Relaxed crystal structures

Be3ZnGe4As8 (P-4), relaxed in r2SCAN:
{"group": "P-4", "cell": {"a": 5.466, "c": 10.96}, "sites": [["Zn", "1a", 0, 0, 0], ["Be", "1d", 0.5, 0.5, 0.5], ["Be", "2g", 0, 0.5, 0.2552], ["Ge", "1b", 0, 0, 0.5], ["Ge", "1c", 0.5, 0.5, 0], ["Ge", "2g", 0, 0.5, 0.7464], ["As", "4h", 0.2332, 0.2622, 0.1322], ["As", "4h", 0.2748, 0.2485, 0.6229]]}

Ge2SiAs4 (I-4), relaxed in r2SCAN:
{"group": "I-4", "cell": {"a": 5.413, "c": 10.947}, "sites": [["Si", "2a", 0, 0, 0], ["Ge", "2b", 0, 0, 0.5], ["Ge", "2c", 0, 0.5, 0.25], ["As", "8g", 0.2712, 0.2162, 0.1362]]}

Rb4Ge9 (I4mm), relaxed in r2SCAN:
{"group": "I4mm", "cell": {"a": 7.872, "c": 14.107}, "sites": [["Rb", "2a", 0, 0, 0], ["Rb", "2a", 0, 0, 0.2701], ["Rb", "4b", 0, 0.5, 0.2857], ["Ge", "2a", 0, 0, 0.7499], ["Ge", "8c", 0.1827, 0.1827, 0.6362], ["Ge", "8d", 0.2367, 0, 0.4896]]}

Cs3LiGe9 (P4), relaxed in r2SCAN:
{"group": "P4", "cell": {"a": 7.9, "c": 7.959}, "sites": [["Cs", "2c", 0, 0.5, 0.59], ["Cs", "1b", 0.5, 0.5, 0.0785], ["Li", "1a", 0, 0, 0.6845], ["Ge", "1a", 0, 0, 0.3659], ["Ge", "4d", 0.0392, 0.2575, 0.1749], ["Ge", "4d", 0.1913, 0.1432, -0.0843]]}

Rb3LiGe9 (P4), relaxed in r2SCAN:
{"group": "P4", "cell": {"a": 7.578, "c": 7.906}, "sites": [["Rb", "2c", 0, 0.5, 0.59], ["Rb", "1b", 0.5, 0.5, 0.0779], ["Li", "1a", 0, 0, 0.7126], ["Ge", "1a", 0, 0, 0.3946], ["Ge", "4d", 0.0848, 0.2577, 0.203], ["Ge", "4d", 0.2219, 0.1146, 0.9419]]}

Cs2RbAgGe9 (P4), relaxed in r2SCAN:
{"group": "P4", "cell": {"a": 7.725, "c": 7.998}, "sites": [["Cs", "2c", 0, 0.5, 0.59], ["Rb", "1b", 0.5, 0.5, 0.0777], ["Ag", "1a", 0, 0, 0.7002], ["Ge", "1a", 0, 0, 0.3859], ["Ge", "4d", 0.0715, 0.2565, 0.1954], ["Ge", "4d", 0.2177, 0.126, 0.9394]]}

Cs3NaGe9 (P4), relaxed in r2SCAN:
{"group": "P4", "cell": {"a": 7.839, "c": 8.449}, "sites": [["Cs", "2c", 0, 0.5, 0.61], ["Cs", "1b", 0.5, 0.5, 0.1058], ["Na", "1a", 0, 0, 0.7212], ["Ge", "1a", 0, 0, 0.3979], ["Ge", "4d", 0.0827, 0.2512, 0.2229], ["Ge", "4d", 0.216, 0.1094, -0.0204]]}

Rb2K2Ge9 (I4mm), relaxed in r2SCAN:
{"group": "I4mm", "cell": {"a": 7.741, "c": 13.868}, "sites": [["Rb", "2a", 0, 0, 0], ["Rb", "2a", 0, 0, 0.2658], ["K", "4b", 0, 0.5, 0.2844], ["Ge", "2a", 0, 0, 0.751], ["Ge", "8c", 0.1858, 0.1858, 0.6359], ["Ge", "8d", 0.2404, 0, 0.4865]]}

CsK2NaGe9 (I4mm), relaxed in r2SCAN:
{"group": "I4mm", "cell": {"a": 7.806, "c": 13.635}, "sites": [["Cs", "2a", 0, 0, 0], ["Na", "2a", 0, 0, 0.2918], ["K", "4b", 0, 0.5, 0.2672], ["Ge", "2a", 0, 0, 0.7383], ["Ge", "8c", 0.1844, 0.1844, 0.6229], ["Ge", "8d", 0.2405, 0, 0.4711]]}

Rb2K2Ge9 (I4mm), relaxed in r2SCANh:
{"group": "I4mm", "cell": {"a": 7.754, "c": 13.838}, "sites": [["Rb", "2a", 0, 0, 0], ["Rb", "2a", 0, 0, 0.2655], ["K", "4b", 0, 0.5, 0.2843], ["Ge", "2a", 0, 0, 0.7511], ["Ge", "8c", 0.1847, 0.1847, 0.6359], ["Ge", "8d", 0.2393, 0, 0.4865]]}

CsRbK2Ge9 (I4mm), relaxed in r2SCANh:
{"group": "I4mm", "cell": {"a": 7.821, "c": 13.998}, "sites": [["Rb", "2a", 0, 0, 0], ["Cs", "2a", 0, 0, 0.2646], ["K", "4b", 0, 0.5, 0.2887], ["Ge", "2a", 0, 0, 0.7536], ["Ge", "8c", 0.1828, 0.1828, 0.6392], ["Ge", "8d", 0.2373, 0, 0.4914]]}

CsK3Ge9 (I4mm), relaxed in r2SCANh:
{"group": "I4mm", "cell": {"a": 7.766, "c": 13.845}, "sites": [["Cs", "2a", 0, 0, 0], ["K", "2a", 0, 0, 0.2686], ["K", "4b", 0, 0.5, 0.2779], ["Ge", "2a", 0, 0, 0.7444], ["Ge", "8c", 0.1845, 0.1845, 0.6303], ["Ge", "8d", 0.2391, 0, 0.4805]]}

CsK3SnGe8 (I4mm), relaxed in r2SCANh:
{"group": "I4mm", "cell": {"a": 7.821, "c": 14.063}, "sites": [["Cs", "2a", 0, 0, 0], ["K", "2a", 0, 0, 0.2624], ["K", "4b", 0, 0.5, 0.2665], ["Sn", "2a", 0, 0, 0.7426], ["Ge", "8c", 0.1879, 0.1879, 0.6154], ["Ge", "8d", 0.238, 0, 0.4696]]}

Rb2K2Ge8Si (I4mm), relaxed in r2SCANh:
{"group": "I4mm", "cell": {"a": 7.74, "c": 13.823}, "sites": [["Rb", "2a", 0, 0, 0], ["Rb", "2a", 0, 0, 0.2674], ["K", "4b", 0, 0.5, 0.288], ["Si", "2a", 0, 0, 0.7488], ["Ge", "8c", 0.1837, 0.1837, 0.6398], ["Ge", "8d", 0.2396, 0, 0.4896]]}

CsK3Ge9 (I4mm), relaxed in r2SCAN:
{"group": "I4mm", "cell": {"a": 7.756, "c": 13.87}, "sites": [["Cs", "2a", 0, 0, 0], ["K", "2a", 0, 0, 0.2693], ["K", "4b", 0, 0.5, 0.2782], ["Ge", "2a", 0, 0, 0.7447], ["Ge", "8c", 0.1855, 0.1855, 0.6307], ["Ge", "8d", 0.2402, 0, 0.4809]]}
